Relaxed surfaces of LaYO3 (Cm)

Miller indices refer to the conventional cell with roughly a = 14.3 Å, b = 3.7 Å, c = 8.9 Å, beta = 100.3°. A slab's termination, or an adsorbate's site, needn't be the most stable one. Unless it was free, the lattice is the bulk crystal's, which may come from another functional.

A (20-1) slab (6 La, 18 O and 6 Y atoms), relaxed in r2SCAN with the first 12 atoms held:
30
Lattice="3.5925 0 0 1.7962 10.3701 0 0 0 26.7273" pbc="T T F"
O 1.796 1.827 11.509
La 3.592 0.323 11.667
Y 1.796 4.1 11.787
Y 3.592 7.378 11.789
O 3.592 5.29 12.553
O 1.796 8.332 12.721
O 1.796 3.611 14.006
O 3.592 0.654 14.06
La 3.592 4.885 14.929
Y 1.796 1.62 15.01
La 1.796 8.743 15.116
O 3.592 7.262 15.244
O 1.796 4.425 8.016
O 3.592 7.561 7.987
Y 3.592 5.464 8.759
La 1.796 8.705 8.776
O 3.592 0.806 8.863
La 1.796 2.305 8.98
O 3.592 3.715 10.214
O 1.796 6.503 10.31
O 3.592 9.251 10.539
O 3.592 10.169 16.28
O 3.592 2.447 16.48
O 1.796 5.306 16.658
La 3.592 6.772 17.812
Y 3.592 0.373 17.852
O 1.796 8.318 17.866
Y 1.796 3.527 18.103
O 1.796 1.337 18.674
O 3.592 4.585 18.802

A (010) slab (18 La, 54 O and 18 Y atoms), relaxed in r2SCAN:
90
Lattice="8.9442 0 0 2.9092 14.3452 0 0 0 24.6212" pbc="T T F"
La 5.598 5.359 7.649
O 7.83 10.91 7.589
O 4.035 3.651 7.652
O 7.38 6.87 7.753
La 6.398 8.985 7.843
La 9.816 9.857 7.77
O 1.116 2.606 7.919
O 10.892 11.838 7.879
O 6.771 1.601 7.992
O 4.64 7.418 7.955
Y 1.662 0.479 8.13
O 4.906 12.711 8.092
Y 2.121 4.611 8.185
O 1.559 6.86 8.219
Y 10.124 13.873 8.182
La 4.892 2.145 9.351
La 6.844 12.296 9.406
O 8.922 0.07 9.528
La 8.312 2.741 9.523
O 6.404 4.301 9.471
Y 8.684 6.714 9.519
O 8.33 8.934 9.526
O 2.345 9.631 9.525
O 5.379 10.136 9.523
Y 3.55 11.587 9.508
O 3.082 0.546 9.628
Y 3.18 7.549 9.585
O 8.759 13.745 9.708
O 9.592 4.707 9.831
O 3.426 5.332 9.864
O 11.082 11.898 11.311
O 4.933 12.524 11.318
O 6.804 1.776 11.351
O 0.924 2.477 11.447
O 3.971 3.058 11.381
La 5.406 5.249 11.443
O 7.334 6.746 11.383
O 4.512 7.58 11.444
La 9.754 9.889 11.407
O 7.759 11.258 11.359
Y 1.704 0.404 11.495
La 6.378 9.103 11.481
Y 10.12 13.923 11.541
Y 2.106 4.407 11.556
O 10.386 7.237 11.567
O 8.932 0.065 13.055
La 4.923 1.93 13.14
Y 8.666 6.75 13.08
Y 3.158 7.577 13.126
Y 3.56 11.58 13.065
O 3.057 0.408 13.177
La 8.3 2.716 13.214
O 2.379 9.649 13.174
O 5.426 10.231 13.24
La 6.861 12.421 13.178
O 8.788 13.918 13.239
O 6.304 4.085 13.263
O 9.627 4.726 13.311
O 3.479 5.351 13.303
O 8.259 8.949 13.271
O 11.046 11.88 14.79
O 4.881 12.505 14.757
O 7.305 6.572 14.913
Y 1.725 0.376 15.036
O 4.536 7.718 14.994
O 6.876 1.761 15.095
O 0.89 2.459 15.096
O 3.924 2.963 15.098
Y 2.096 4.414 15.113
O 10.377 7.243 15.093
La 9.766 9.914 15.098
Y 10.139 13.887 15.102
La 5.389 5.124 15.216
O 7.859 11.474 15.151
La 6.347 9.317 15.271
Y 8.67 6.701 16.439
Y 3.576 11.784 16.436
O 3.013 14.033 16.402
O 3.451 5.539 16.53
Y 3.117 7.652 16.491
O 8.226 8.774 16.629
O 3.186 0.246 16.666
O 9.437 4.666 16.742
O 2.57 9.779 16.702
La 4.943 1.813 16.778
La 8.361 2.684 16.851
O 8.835 14.043 16.868
O 6.375 3.738 17.033
O 5.49 10.823 16.969
La 7.052 12.532 16.973

A (401) slab (12 La, 36 O and 12 Y atoms), relaxed in r2SCAN with the first 25 atoms held:
60
Lattice="3.5925 0 0 -1.7962 20.63 0 0 0 27.9305" pbc="T T F"
O 0 7.101 11.721
O 1.796 3.014 11.827
Y 1.796 8.712 12.116
Y 0 1.759 12.278
La 0 15.34 12.352
O 0 20.619 12.435
La 1.796 5.348 12.503
Y 1.796 18.915 12.645
La 0 11.881 12.782
O 0 17.638 13.1
O 1.796 13.625 13.19
O 1.796 10.495 13.525
O 0 4.817 13.891
O 1.796 7.469 14.039
O 0 1.534 14.49
O 1.796 19.345 14.83
O 0 15.258 14.937
Y 1.796 0.326 15.226
Y 1.796 14.003 15.387
La 0 6.954 15.461
O 0 12.233 15.545
La 0 17.592 15.612
Y 1.796 10.529 15.755
La 0 3.495 15.892
O 0 9.252 16.209
O 0 4.496 8.431
O 0 18.264 8.453
O 0 15.3 8.69
O 1.796 11.31 8.798
Y 1.796 17.07 9.047
Y 0 10.132 9.235
La 1.796 3.394 9.259
O 1.796 8.334 9.352
La 1.796 13.742 9.353
Y 0 6.617 9.554
La 0 20.189 9.682
O 0 1.379 9.874
O 1.796 5.503 10.197
O 1.796 18.939 10.463
O 0 13.178 10.805
O 1.796 15.902 10.975
O 0 9.927 11.363
O 1.796 5.194 16.324
O 1.796 2.091 16.671
O 1.796 17.009 16.996
O 0 19.723 17.118
O 1.796 13.774 17.524
O 0 6.783 17.8
O 1.796 10.962 18.131
Y 0 12.651 18.174
Y 1.796 5.678 18.466
La 1.796 19.154 18.581
O 0 3.903 18.66
Y 1.796 2.074 18.807
La 0 8.894 18.754
La 1.796 15.729 19.067
O 0 0.91 19.255
O 0 17.614 19.361
O 1.796 7.789 19.576
O 0 14.296 19.569

A (110) slab (9 La, 27 O and 9 Y atoms), relaxed in r2SCAN with the first 17 atoms held:
45
Lattice="7.5358 0 0 -1.7265 8.776 0 0 0 26.9513" pbc="T T F"
Y 5.967 1.401 11.627
Y 5.715 7.017 11.837
O 0.455 2.162 12.162
O -0.11 8.353 12.322
O 1.076 5.237 12.463
La 2.051 7.401 12.807
La 3.467 4.221 13.001
O 5.26 2.643 13.366
O 4.511 8.528 13.466
O 5.558 5.628 13.583
La -0.226 3.981 13.934
Y 1.177 0.906 14.13
O 2.128 2.962 14.463
O 3.253 0.11 14.602
O 2.853 6.036 14.79
Y 5.111 1.233 15.112
Y 4.859 6.849 15.322
O 4.499 6.671 8.01
Y -1.215 7.553 8.665
O 0.607 8.76 8.807
O 1.914 5.526 9.005
La 2.68 7.607 9.094
La 4.298 4.594 9.467
O -1.084 5.963 10.058
O 5.968 3.114 10.177
O 5.453 8.701 10.243
La 0.576 4.254 10.387
Y 2.049 1.057 10.738
O 2.816 3.169 10.735
O 4.098 0.231 11.08
O 3.741 6.114 11.26
O -0.405 2.07 15.679
O -0.937 8.234 15.837
O 0.348 5.04 16.126
La 1.165 7.255 16.286
La 2.703 4.015 16.507
O 3.483 8.313 16.676
O 4.825 5.199 16.815
O 4.409 2.343 16.903
La 6.502 3.704 17.479
Y 0.652 0.905 17.658
O 1.321 2.91 17.912
O 0.803 8.602 18.202
Y 4.535 0.747 18.3
O 6.457 1.498 18.807
